Relaxed structures from a DFT study of an O vacancy in amorphous In-Ga-Zn oxide (In:Ga:Zn = 1:4:1)

They can include metastable forms and reference structures, such as a clean host or a free molecule. Learned potentials proposed many of the starting structures, and made any amorphous part.

A periodic cell (Ga48In12O101Zn12, charge +2), relaxed in r2SCAN:
173
Lattice="12.8583 0 0 0 12.8583 0 0 0 12.8583" pbc="T T T"
Ga 1.726 9.203 0
Ga 11.846 8.159 0.14
Ga 6.174 10.148 0.106
O 2.666 10.889 0.104
In 1.716 12.803 0.299
Ga 6.481 6.71 0.358
Ga 3.453 5.164 0.569
O 7.459 11.475 0.601
O 6.026 1.205 0.681
O 8.078 5.761 0.73
O 10.939 6.525 0.676
Zn 11.925 11.521 0.803
O 6.783 8.518 0.854
O 4.28 3.497 0.975
O 1.569 2.137 1.23
Ga 5.083 12.44 1.25
Ga 9.016 11.407 1.604
O 3.456 0.411 1.7
O 5.169 10.584 1.673
O 8.629 2.732 1.789
O 2.029 8.849 1.808
Ga 3.278 2.284 1.933
O 0.652 11.943 1.932
In 12.806 2.996 2.037
O 11.748 8.898 1.965
O 5.954 6.19 2.117
Zn 7.221 4.724 2.278
O 3.003 5.777 2.312
Zn 3.568 9.806 2.308
Zn 7.035 1.573 2.381
Ga 11.304 6.038 2.39
O 10.628 12.025 2.426
O 11.167 4.188 2.479
O 8.823 9.773 2.593
Ga 0.547 8.297 2.687
O 0.198 6.456 2.812
In 6.784 8.814 2.916
O 8.228 12.783 2.997
Ga 9.573 3.478 3.149
O 5.633 0.057 3.173
O 6.406 3.202 3.174
Ga 4.515 6.522 3.175
Ga 10.33 8.936 3.196
O 11.986 1.482 3.341
Ga 0.307 0.036 3.394
O 10.192 7.093 3.442
O 4.614 8.357 3.495
Ga 9.98 0.422 3.633
Ga 1.632 5.534 3.583
O 0.976 3.822 3.713
O 3.656 2.461 3.757
O 8.559 4.824 3.816
In 3.711 0.072 4.006
O 3.368 10.774 4.115
Ga 6.944 11.978 4.085
Ga 5.095 3.544 4.319
O 1.755 0.631 4.372
O 9.691 2.135 4.415
O 0.553 8.899 4.369
O 6.33 10.274 4.424
Ga 8.783 6.472 4.476
O 7.284 7.537 4.513
O 4.614 5.302 4.56
Zn 1.531 10.504 4.669
Zn 1.866 2.548 4.845
O 12.782 11.728 4.823
Ga 4.642 9.603 5.047
Zn 11.787 2.545 5.054
O 2.175 6.42 5.088
O 10.564 9.344 5.061
O 9.985 12.349 5.274
Ga 11.216 10.995 5.45
O 10.994 4.104 5.852
O 7.236 12.504 5.866
O 4.482 0.473 5.953
O 5.361 3.12 6.149
Zn 9.348 3.06 6.214
O 9.148 6.978 6.223
In 1.09 7.907 6.153
O 12.08 6.989 6.298
O 4.561 8.18 6.33
In 3.844 6.133 6.385
O 12.55 1.648 6.525
Ga 10.604 8.038 6.496
O 1.64 9.942 6.543
O 2.311 2.596 6.672
In 7.179 7.57 6.726
O 4.545 10.707 6.701
Ga 3.985 1.991 6.839
Ga 5.648 12.185 6.79
In 0.408 12.652 6.836
Ga 8.886 12.685 6.757
Ga 11.756 5.274 7.027
O 5.872 5.964 7.032
O 8.195 4.296 7.098
Ga 6.386 4.201 7.232
O 11.778 11.216 7.202
O 9.318 1.465 7.454
O 0.56 4.786 7.602
Ga 2.85 10.798 7.58
O 2.128 7.221 7.837
O 2.199 12.479 7.774
O 9.043 11.269 7.926
O 6.585 9.173 7.994
In 0.606 2.732 8.131
O 3.575 4.867 8.079
Ga 4.779 8.763 8.119
O 10.568 8.719 8.204
O 10.634 5.844 8.378
Ga 10.665 10.539 8.486
O 6.275 12.359 8.495
O 4.359 1.887 8.626
Ga 8.977 5.124 8.685
Ga 1.905 5.437 8.683
O 7.754 6.576 8.766
O 3.317 9.609 8.916
Ga 10.062 2.128 9.024
O 11.55 3.164 9.025
O 5.93 4.059 9.095
In 7.455 10.706 9.227
O 0.453 0.895 9.281
Zn 5.86 6.005 9.26
Ga 3.99 3.56 9.408
O 4.609 7.412 9.424
Ga 5.202 0.553 9.607
O 8.881 3.469 9.603
O 2.007 3.552 9.64
Ga 2.061 8.182 9.572
Ga 2.032 0.015 9.768
In 11.307 7.309 9.822
O 0.255 8.674 9.765
O 3.826 12.272 9.79
O 11.113 10.939 10.199
Zn 7.154 3.096 10.3
O 2.044 6.392 10.26
O 10.615 0.953 10.383
Ga 8.015 7.459 10.415
O 8.324 9.236 10.411
O 1.494 11.199 10.355
Ga 12.805 10.302 10.699
O 9.385 6.284 10.789
O 8.068 12.025 10.751
Ga 12.432 1.144 10.938
O 6.191 1.406 10.862
Zn 11.511 3.96 10.857
O 12.233 5.737 10.878
In 3.682 10.726 11.145
O 4.047 3.311 11.256
O 6.506 6.875 11.298
Ga 4.625 7.741 11.28
O 2.263 1.093 11.415
O 2.832 8.66 11.361
O 5.39 9.457 11.407
Ga 1.946 2.985 11.477
O 10.813 8.402 11.545
Zn 9.736 9.94 11.48
Ga 9.674 12.673 11.466
O 0.032 2.787 11.659
Ga 0.958 6.044 11.71
Ga 6.996 0.07 12.116
O 7.022 3.529 12.216
O 5.32 11.929 12.241
O 10.081 3.91 12.293
O 12.596 12.8 12.285
O 8.658 1.041 12.449
Ga 5.38 2.67 12.435
Ga 9.591 5.691 12.534
O 12.827 9.924 12.548
O 1.887 4.651 12.557
O 4.48 6.516 12.713
Ga 8.678 2.849 12.806
O 0.719 7.466 12.843
O 10.08 11.344 12.776

A periodic cell (Ga48In12O101Zn12, charge +2), relaxed in HSE06:
173
Lattice="12.8583 0 0 0 12.8583 0 0 0 12.8583" pbc="T T T"
Ga 11.85 8.153 0.139
Ga 6.158 10.156 0.132
O 2.634 10.917 0.066
In 1.698 12.82 0.297
Ga 6.482 6.726 0.367
Ga 3.454 5.165 0.564
O 7.458 11.471 0.604
O 6.017 1.207 0.676
O 8.073 5.766 0.719
O 10.933 6.525 0.685
Zn 11.914 11.548 0.782
O 6.768 8.53 0.889
O 4.267 3.493 0.96
O 1.551 2.17 1.24
Ga 5.057 12.453 1.234
Ga 9.011 11.401 1.602
O 3.441 0.428 1.679
O 5.132 10.61 1.662
O 8.633 2.741 1.783
O 2.029 8.864 1.791
Ga 3.264 2.29 1.933
O 0.623 11.978 1.921
O 11.758 8.881 1.968
In 12.821 2.991 2.122
O 5.959 6.192 2.118
Zn 7.229 4.731 2.281
O 3.012 5.778 2.311
Zn 3.574 9.787 2.342
Zn 7.024 1.581 2.374
Ga 11.319 6.04 2.393
O 10.603 12.051 2.415
O 11.179 4.19 2.485
O 8.838 9.767 2.595
Ga 0.561 8.296 2.679
O 0.214 6.455 2.808
In 6.801 8.807 2.939
O 8.207 12.783 3.008
Ga 9.581 3.481 3.14
O 5.613 0.058 3.169
O 6.419 3.21 3.185
Ga 4.524 6.519 3.172
Ga 10.344 8.932 3.196
Ga 0.307 0.033 3.41
O 11.989 1.478 3.374
O 10.209 7.093 3.45
O 4.626 8.351 3.502
Ga 9.95 0.417 3.637
Ga 1.646 5.54 3.588
O 3.668 2.474 3.746
O 0.996 3.837 3.748
O 8.581 4.835 3.807
In 3.712 0.066 4.003
O 3.364 10.772 4.134
Ga 6.921 11.986 4.083
O 1.781 0.651 4.309
Ga 5.099 3.548 4.315
O 9.685 2.136 4.406
O 0.595 8.88 4.362
O 6.322 10.277 4.41
Ga 8.797 6.476 4.478
O 7.306 7.545 4.528
O 4.623 5.307 4.558
Zn 1.527 10.503 4.709
Zn 1.887 2.537 4.86
O 12.802 11.748 4.858
Zn 11.754 2.509 5.096
O 2.188 6.411 5.097
O 10.601 9.353 5.057
Ga 4.642 9.601 5.053
O 9.982 12.345 5.274
Ga 11.23 11.011 5.45
O 4.49 0.472 5.946
O 10.989 4.087 5.882
O 7.227 12.488 5.87
O 5.366 3.131 6.145
In 1.098 7.888 6.148
Zn 9.324 3.062 6.213
O 9.16 6.995 6.22
O 12.089 6.981 6.304
O 4.535 8.183 6.332
In 3.859 6.135 6.376
O 12.596 1.644 6.534
Ga 10.624 8.041 6.488
O 1.623 9.911 6.566
O 2.332 2.597 6.686
In 7.205 7.565 6.742
O 4.538 10.703 6.7
Ga 4.002 1.989 6.833
Ga 5.638 12.176 6.792
Ga 8.877 12.676 6.753
In 0.37 12.653 6.949
Ga 11.757 5.27 7.038
O 5.881 5.982 7.029
O 8.182 4.304 7.096
Ga 6.376 4.216 7.233
O 11.753 11.223 7.211
O 9.321 1.454 7.447
O 0.556 4.788 7.622
Ga 2.841 10.773 7.581
O 2.126 7.222 7.838
O 2.199 12.452 7.777
O 9.033 11.263 7.924
O 6.583 9.162 7.986
In 0.617 2.743 8.134
O 3.589 4.878 8.071
Ga 4.777 8.748 8.117
O 10.578 8.712 8.194
O 10.635 5.841 8.388
Ga 10.647 10.523 8.486
O 6.253 12.329 8.501
O 4.392 1.884 8.613
Ga 8.977 5.119 8.676
Ga 1.921 5.446 8.67
O 7.759 6.568 8.776
O 3.325 9.598 8.916
Ga 10.061 2.123 9.018
O 11.553 3.146 9.017
O 5.929 4.068 9.09
O 0.453 0.874 9.248
In 7.455 10.702 9.222
Zn 5.866 6.012 9.268
Ga 3.996 3.551 9.393
O 4.62 7.416 9.438
Ga 5.2 0.544 9.608
O 2.027 3.547 9.618
O 8.876 3.463 9.581
Ga 2.055 8.182 9.571
In 11.306 7.304 9.832
O 0.248 8.658 9.769
O 3.82 12.277 9.817
Ga 2.027 12.855 9.775
O 2.038 6.394 10.249
O 11.112 10.921 10.187
Zn 7.148 3.089 10.292
O 1.478 11.179 10.319
O 10.609 0.943 10.372
Ga 8.018 7.46 10.42
O 8.326 9.235 10.391
Ga 12.799 10.286 10.693
O 8.063 12.017 10.75
O 9.387 6.298 10.8
Ga 12.432 1.141 10.912
O 6.195 1.394 10.853
Zn 11.516 3.966 10.851
O 12.232 5.745 10.886
In 3.681 10.724 11.149
O 4.05 3.281 11.237
O 6.511 6.9 11.312
Ga 4.62 7.748 11.29
O 2.235 1.09 11.405
O 2.825 8.665 11.36
O 5.37 9.46 11.442
Ga 1.95 2.986 11.453
O 10.815 8.4 11.548
Zn 9.742 9.94 11.468
Ga 9.659 12.681 11.464
O 0.045 2.784 11.595
Ga 0.963 6.05 11.703
Ga 6.991 0.067 12.114
O 7.018 3.518 12.206
O 5.324 11.934 12.239
O 10.067 3.915 12.282
O 12.6 12.807 12.261
O 8.647 1.048 12.437
Ga 5.377 2.668 12.43
O 1.905 4.657 12.527
Ga 9.591 5.694 12.537
O 12.818 9.92 12.539
O 4.486 6.513 12.71
Ga 8.673 2.853 12.803
O 0.719 7.468 12.838
Ga 1.718 9.221 12.849
O 10.069 11.354 12.767

A periodic cell (Ga48In12O101Zn12, charge +2), relaxed in r2SCAN:
173
Lattice="12.8583 0 0 0 12.8583 0 0 0 12.8583" pbc="T T T"
Ga 1.741 9.246 0.007
Ga 6.199 10.127 0.116
O 2.709 10.92 0.134
Ga 11.851 8.149 0.156
Ga 6.46 6.682 0.366
In 1.781 12.824 0.417
Ga 3.473 5.177 0.629
O 7.513 11.43 0.587
O 6.074 1.188 0.701
O 8.07 5.75 0.742
O 10.967 6.503 0.674
O 6.766 8.484 0.869
Zn 11.948 11.528 0.889
O 4.25 3.466 0.972
In 12.37 2.464 1.143
Ga 5.136 12.44 1.279
O 1.523 2.061 1.403
Ga 9.051 11.355 1.625
O 3.514 0.425 1.75
O 5.21 10.585 1.684
O 8.639 2.72 1.775
O 2.076 8.823 1.793
O 11.8 8.87 1.95
Ga 3.231 2.309 1.99
O 0.742 11.885 1.977
O 5.897 6.102 2.091
O 11.254 4.025 2.346
Zn 7.241 4.71 2.307
Zn 3.615 9.781 2.302
Zn 7.095 1.546 2.415
O 2.998 5.696 2.377
Ga 11.375 5.888 2.353
O 10.662 11.91 2.459
O 8.868 9.686 2.571
Ga 0.596 8.21 2.651
O 0.24 6.381 2.79
In 6.833 8.79 2.927
O 8.291 12.745 2.996
Ga 9.642 3.442 3.116
O 5.685 0.041 3.208
O 11.918 1.431 3.155
O 6.417 3.174 3.175
Ga 4.51 6.487 3.21
Ga 10.391 8.863 3.186
Ga 0.344 0.106 3.35
O 10.296 7.011 3.434
O 4.65 8.329 3.497
Ga 10.091 0.43 3.616
Ga 1.599 5.423 3.647
O 3.671 2.438 3.805
O 8.628 4.804 3.769
In 3.747 0.054 4.024
O 0.894 3.792 3.998
O 3.402 10.759 4.1
Ga 7.009 11.964 4.108
Ga 5.13 3.523 4.337
O 0.562 8.846 4.32
O 9.685 2.117 4.384
O 6.374 10.254 4.436
O 1.762 0.573 4.48
Ga 8.868 6.433 4.473
O 7.342 7.476 4.482
O 4.668 5.281 4.599
Zn 1.527 10.466 4.555
Zn 12.109 2.898 4.747
O 12.784 11.703 4.711
Zn 1.933 2.53 4.928
O 10.592 9.325 5.048
Ga 4.669 9.585 5.035
O 2.239 6.422 5.068
O 10.009 12.334 5.25
Ga 11.244 10.985 5.415
O 11.031 4.165 5.785
O 7.272 12.48 5.904
O 4.502 0.415 5.986
In 1.126 7.883 6.116
Zn 9.506 2.994 6.178
O 5.406 3.082 6.159
O 9.175 6.978 6.228
O 12.109 7.01 6.324
O 4.66 8.16 6.33
O 12.582 1.778 6.353
In 3.875 6.13 6.407
O 1.703 9.897 6.435
Ga 10.625 8.053 6.5
In 0.485 12.771 6.561
In 7.181 7.561 6.684
O 4.555 10.671 6.712
Ga 8.953 12.689 6.745
O 2.359 2.498 6.767
Ga 5.686 12.134 6.815
Ga 4.054 1.952 6.861
Ga 11.78 5.289 7.008
O 5.914 5.926 7.041
O 8.254 4.219 7.067
O 11.862 11.288 7.141
Ga 6.442 4.163 7.233
O 9.395 1.449 7.481
Ga 2.818 10.783 7.524
O 0.58 4.788 7.601
O 2.175 7.214 7.82
O 2.095 12.426 7.79
O 9.109 11.281 7.923
O 6.643 9.175 7.981
In 0.59 2.727 8.095
O 3.591 4.853 8.1
Ga 4.82 8.826 8.105
O 10.624 8.764 8.196
O 10.65 5.831 8.379
Ga 10.77 10.601 8.441
O 4.44 1.875 8.636
Ga 8.991 5.085 8.615
O 6.219 12.262 8.557
Ga 1.919 5.436 8.69
O 7.788 6.539 8.777
O 3.323 9.653 8.906
O 11.568 3.186 9.045
Ga 10.102 2.11 9.064
O 5.948 4.057 9.101
Zn 5.861 6.017 9.222
In 7.537 10.688 9.225
O 0.41 0.982 9.364
Ga 4.006 3.533 9.402
O 4.636 7.458 9.407
Ga 5.205 0.53 9.648
O 8.91 3.467 9.621
Ga 2.116 8.182 9.553
O 1.998 3.553 9.666
O 0.303 8.658 9.726
Ga 1.929 12.847 9.734
In 11.316 7.319 9.801
O 3.735 12.384 9.906
O 11.151 10.967 10.182
Zn 7.165 3.085 10.295
O 2.097 6.403 10.259
Ga 8.025 7.426 10.426
O 8.334 9.208 10.444
O 10.695 0.996 10.463
O 1.412 11.257 10.487
Ga 12.784 10.214 10.702
O 8.142 12.019 10.749
Zn 11.454 4.045 10.816
O 12.283 5.764 10.844
O 6.234 1.381 10.872
O 9.441 6.333 10.85
Ga 12.515 1.247 11.074
O 4.033 3.17 11.248
In 3.696 10.75 11.159
O 6.502 6.86 11.3
Ga 4.642 7.748 11.276
O 2.841 8.698 11.356
O 5.397 9.465 11.418
O 1.949 1.117 11.487
Ga 2.009 3.045 11.499
O 10.935 8.486 11.504
Zn 9.753 9.962 11.462
Ga 9.728 12.695 11.499
Ga 0.996 6.072 11.703
O 12.826 2.955 11.856
Ga 7.04 0.044 12.115
O 7.002 3.534 12.21
O 10.093 3.895 12.322
O 5.355 11.932 12.251
O 8.673 1.044 12.452
Ga 5.392 2.632 12.47
O 1.944 4.683 12.542
Ga 9.588 5.69 12.572
O 12.856 10.004 12.578
O 4.467 6.522 12.709
O 12.332 0.515 12.811
Ga 8.648 2.852 12.803
O 0.733 7.501 12.826
O 10.14 11.347 12.773

A periodic cell (Ga48In12O101Zn12, charge +2), relaxed in HSE06:
173
Lattice="12.8583 0 0 0 12.8583 0 0 0 12.8583" pbc="T T T"
Ga 1.732 9.268 -0.001
Ga 6.185 10.134 0.139
O 2.682 10.947 0.105
Ga 11.852 8.146 0.152
Ga 6.458 6.697 0.374
In 1.782 12.842 0.427
Ga 3.474 5.18 0.631
O 7.509 11.428 0.591
O 6.06 1.192 0.699
O 8.06 5.756 0.733
O 10.956 6.508 0.677
O 6.752 8.495 0.903
Zn 11.939 11.557 0.876
O 4.243 3.466 0.965
In 12.388 2.453 1.151
Ga 5.121 12.449 1.273
O 1.532 2.075 1.404
Ga 9.045 11.35 1.624
O 5.18 10.606 1.676
O 3.51 0.433 1.752
O 8.631 2.731 1.765
O 2.077 8.835 1.774
O 11.81 8.851 1.95
Ga 3.237 2.312 1.995
O 0.73 11.911 1.967
O 5.896 6.101 2.092
O 11.258 4.02 2.321
Zn 7.244 4.717 2.314
Ga 11.386 5.885 2.343
Zn 3.622 9.759 2.328
Zn 7.083 1.554 2.411
O 3.003 5.693 2.384
O 10.644 11.925 2.449
Ga 0.611 8.197 2.635
O 8.882 9.68 2.572
O 0.251 6.37 2.782
In 6.85 8.784 2.948
O 8.28 12.746 3.004
Ga 9.648 3.442 3.094
O 5.673 0.04 3.212
O 11.928 1.428 3.155
O 6.426 3.181 3.193
Ga 4.516 6.482 3.212
Ga 10.403 8.854 3.179
Ga 0.35 0.109 3.358
O 10.309 7.007 3.434
O 4.661 8.322 3.505
Ga 10.08 0.432 3.612
Ga 1.602 5.414 3.653
O 3.678 2.447 3.803
O 8.654 4.813 3.755
In 3.75 0.044 4.026
O 0.901 3.79 4.021
O 3.403 10.754 4.113
Ga 6.998 11.971 4.109
Ga 5.13 3.526 4.341
O 0.607 8.816 4.307
O 9.698 2.124 4.367
O 6.371 10.257 4.423
O 1.78 0.567 4.462
Ga 8.882 6.434 4.473
O 7.361 7.481 4.495
O 4.673 5.284 4.603
Zn 1.525 10.455 4.573
O 12.792 11.709 4.724
Zn 12.114 2.896 4.762
Zn 1.944 2.513 4.937
O 10.623 9.325 5.037
Ga 4.673 9.583 5.039
O 2.239 6.396 5.084
O 10.004 12.335 5.245
Ga 11.242 10.994 5.405
O 11.041 4.153 5.814
O 7.268 12.467 5.91
O 4.511 0.42 5.982
In 1.137 7.866 6.111
Zn 9.498 2.994 6.173
O 5.409 3.092 6.161
O 9.186 6.991 6.221
O 12.121 7.004 6.332
O 4.629 8.162 6.331
O 12.621 1.768 6.362
In 3.883 6.129 6.405
O 1.683 9.879 6.446
Ga 10.645 8.053 6.492
In 0.467 12.757 6.587
In 7.204 7.553 6.698
O 4.548 10.673 6.704
Ga 8.952 12.687 6.741
O 2.376 2.506 6.777
Ga 5.678 12.129 6.816
Ga 4.066 1.954 6.858
Ga 11.785 5.288 7.023
O 5.92 5.941 7.04
O 8.245 4.223 7.064
O 11.839 11.298 7.134
Ga 6.437 4.176 7.235
O 9.406 1.442 7.479
Ga 2.811 10.763 7.519
O 0.575 4.784 7.631
O 2.172 7.213 7.821
O 2.08 12.401 7.788
O 9.103 11.28 7.919
O 6.638 9.164 7.968
In 0.601 2.727 8.101
O 3.599 4.862 8.101
Ga 4.817 8.808 8.102
O 10.635 8.761 8.183
O 10.65 5.829 8.388
Ga 10.762 10.591 8.431
O 4.456 1.873 8.63
Ga 8.992 5.078 8.61
O 6.196 12.237 8.562
Ga 1.929 5.444 8.686
O 7.79 6.529 8.786
O 3.326 9.642 8.896
Ga 10.11 2.105 9.066
O 11.579 3.169 9.061
O 5.943 4.061 9.095
Zn 5.864 6.019 9.229
In 7.538 10.69 9.214
O 0.421 0.99 9.369
Ga 4.002 3.524 9.396
O 4.646 7.462 9.421
Ga 5.195 0.522 9.648
O 8.905 3.456 9.6
Ga 2.108 8.185 9.552
O 2.01 3.55 9.665
O 0.295 8.644 9.729
Ga 1.915 12.829 9.734
In 11.314 7.316 9.811
O 3.721 12.39 9.927
O 11.153 10.95 10.164
Zn 7.158 3.074 10.282
O 2.091 6.408 10.254
Ga 8.023 7.432 10.427
O 8.332 9.213 10.421
O 10.697 0.989 10.466
O 1.403 11.235 10.456
Ga 12.778 10.202 10.694
O 8.136 12.014 10.747
Zn 11.463 4.053 10.825
O 6.231 1.369 10.862
O 12.283 5.775 10.853
O 9.44 6.354 10.857
Ga 12.521 1.261 11.078
O 4.032 3.147 11.241
In 3.694 10.754 11.165
O 6.506 6.886 11.313
Ga 4.636 7.757 11.285
O 2.834 8.708 11.353
Zn 9.761 9.969 11.44
O 1.922 1.117 11.497
Ga 2.011 3.045 11.496
O 10.935 8.486 11.505
O 5.376 9.47 11.452
Ga 9.71 12.709 11.502
Ga 1 6.08 11.7
O 12.829 2.961 11.869
Ga 7.031 0.041 12.11
O 6.993 3.526 12.195
O 10.067 3.909 12.306
O 5.355 11.938 12.253
O 8.652 1.054 12.441
Ga 5.388 2.633 12.466
O 1.958 4.692 12.527
Ga 9.579 5.698 12.57
O 12.848 10.006 12.568
O 4.471 6.521 12.71
O 12.325 0.541 12.817
Ga 8.637 2.86 12.796
O 0.731 7.505 12.824
O 10.129 11.359 12.763

A periodic cell (Ga48In12O101Zn12, charge +2), relaxed in r2SCAN:
173
Lattice="12.8583 0 0 0 12.8583 0 0 0 12.8583" pbc="T T T"
Ga 6.165 10.144 0.141
Ga 9.551 2.519 0.203
Ga 11.896 8.157 0.207
Ga 6.483 6.676 0.358
In 1.761 12.835 0.433
Ga 3.443 5.158 0.549
O 11.236 1.787 0.617
O 6.003 1.169 0.718
O 8.149 5.845 0.736
O 10.993 6.544 0.719
O 7.425 11.461 0.656
O 6.735 8.492 0.867
O 4.109 3.429 0.99
Zn 11.885 11.41 1.064
O 1.447 2.009 1.29
Ga 5.064 12.431 1.28
Zn 7.035 4.287 1.534
O 5.008 10.581 1.574
Ga 8.995 11.349 1.639
O 8.618 2.843 1.748
O 3.445 0.39 1.784
O 1.957 8.966 1.81
Ga 3.125 2.276 2.026
In 12.513 2.754 2
O 5.933 5.936 1.987
O 0.661 11.946 1.967
O 11.823 8.875 2.116
O 3.002 5.772 2.283
Zn 7.077 1.49 2.376
Zn 3.59 9.671 2.41
Ga 11.299 6.018 2.457
O 10.61 11.824 2.533
O 11.042 4.2 2.597
O 8.858 9.665 2.561
O 0.194 6.474 2.917
Ga 0.627 8.314 2.865
In 6.9 8.701 2.909
O 8.274 12.77 2.995
O 6.435 3.145 3.065
Ga 4.599 6.426 3.105
Ga 9.4 3.542 3.244
O 5.645 12.848 3.213
Ga 10.338 8.88 3.28
O 4.69 8.275 3.426
O 11.902 1.26 3.479
O 0.928 3.653 3.517
Ga 1.612 5.351 3.45
O 10.114 7.029 3.493
Ga 0.339 12.775 3.507
Ga 10.059 0.369 3.664
O 3.663 2.421 3.806
In 3.734 0.024 4.07
Ga 6.997 11.968 4.118
O 3.412 10.694 4.171
Ga 5.178 3.512 4.266
O 6.457 10.226 4.302
O 9.627 2.083 4.399
O 8.546 4.617 4.387
O 1.766 0.523 4.515
O 4.713 5.268 4.522
O 7.228 7.427 4.506
Ga 8.73 6.375 4.582
O 0.937 8.714 4.631
O 12.816 11.515 4.812
Zn 1.759 2.516 4.851
Ga 4.79 9.588 4.985
Zn 11.622 2.491 5.067
O 2.16 5.989 5.067
O 10.648 9.304 5.129
Zn 1.702 10.405 5.069
O 9.986 12.308 5.321
Ga 11.237 10.986 5.559
O 10.948 4.034 5.928
O 7.222 12.533 5.896
O 4.38 0.433 6.053
O 5.47 3.08 6.114
Zn 9.19 3.161 6.103
In 0.968 7.267 6.139
O 12.765 1.701 6.309
In 3.904 6.083 6.324
O 11.879 6.819 6.335
O 9.033 7.076 6.302
O 4.702 8.144 6.262
O 2.417 2.795 6.592
Ga 10.542 8.028 6.578
O 4.803 10.61 6.595
In 7.041 7.597 6.733
In 0.604 12.702 6.721
Ga 4.03 2.066 6.796
Ga 5.621 12.191 6.836
Ga 8.878 12.714 6.787
O 1.741 10.997 6.912
O 5.873 5.897 7.043
O 8.164 4.252 7.242
Ga 11.626 5.1 7.203
Ga 6.371 4.14 7.333
O 11.809 11.287 7.302
O 9.329 1.482 7.484
O 0.557 4.868 7.575
O 2.371 7.074 7.632
Ga 4.702 9.185 7.873
In 0.679 2.749 8.008
O 9.016 11.28 7.961
O 3.707 4.845 8.129
O 6.551 9.135 8.13
O 10.638 8.77 8.274
O 1.154 0.789 8.53
O 10.523 5.822 8.471
Ga 1.479 10.243 8.525
Ga 10.65 10.611 8.542
O 4.428 1.906 8.586
O 6.204 12.324 8.568
Ga 1.987 5.329 8.652
O 11.558 3.198 8.837
Ga 8.854 5.116 8.773
O 7.652 6.567 8.818
O 3.279 9.717 8.936
Ga 10.054 2.163 9.05
Zn 5.657 6.068 9.141
O 0.726 8.694 9.131
O 5.978 4.089 9.225
In 7.427 10.687 9.269
Ga 4.078 3.535 9.433
O 4.468 7.53 9.441
Ga 2.48 7.978 9.516
Ga 5.202 0.597 9.646
O 2.023 3.533 9.559
O 8.89 3.482 9.731
In 11.179 7.333 9.835
O 3.725 12.379 9.825
Ga 2.018 0.19 9.972
O 1.133 11.351 9.999
O 2.091 6.298 10.216
O 10.916 11.096 10.297
Ga 7.932 7.474 10.416
O 8.368 9.226 10.426
O 10.641 1.061 10.525
Zn 11.528 4.079 10.646
Zn 7.228 3.303 10.668
O 12.264 5.838 10.79
O 9.372 6.392 10.838
O 7.989 12.039 10.773
O 6.155 1.482 10.934
In 3.836 10.723 11.075
Ga 12.579 11.047 11.145
O 3.935 3.239 11.256
O 6.464 6.886 11.324
Ga 4.686 7.758 11.31
O 0.064 2.916 11.435
Ga 1.952 3.063 11.419
O 2.906 8.677 11.391
O 5.504 9.476 11.379
Ga 9.63 12.594 11.401
O 2.142 1.149 11.526
O 10.962 8.477 11.542
Zn 9.689 9.861 11.605
Ga 0.977 6.08 11.668
Ga 12.022 1.423 11.807
Ga 6.97 0.129 12.146
O 10.164 3.994 12.166
O 5.308 11.958 12.22
O 12.652 12.604 12.182
O 8.678 1.02 12.445
Ga 5.248 2.625 12.481
O 6.674 3.755 12.455
O 1.86 4.681 12.53
Ga 9.62 5.716 12.55
O 12.788 9.975 12.648
O 2.496 10.986 12.633
O 4.43 6.534 12.712
O 0.763 7.518 12.78
Ga 1.733 9.235 12.814
O 10.069 11.324 12.822
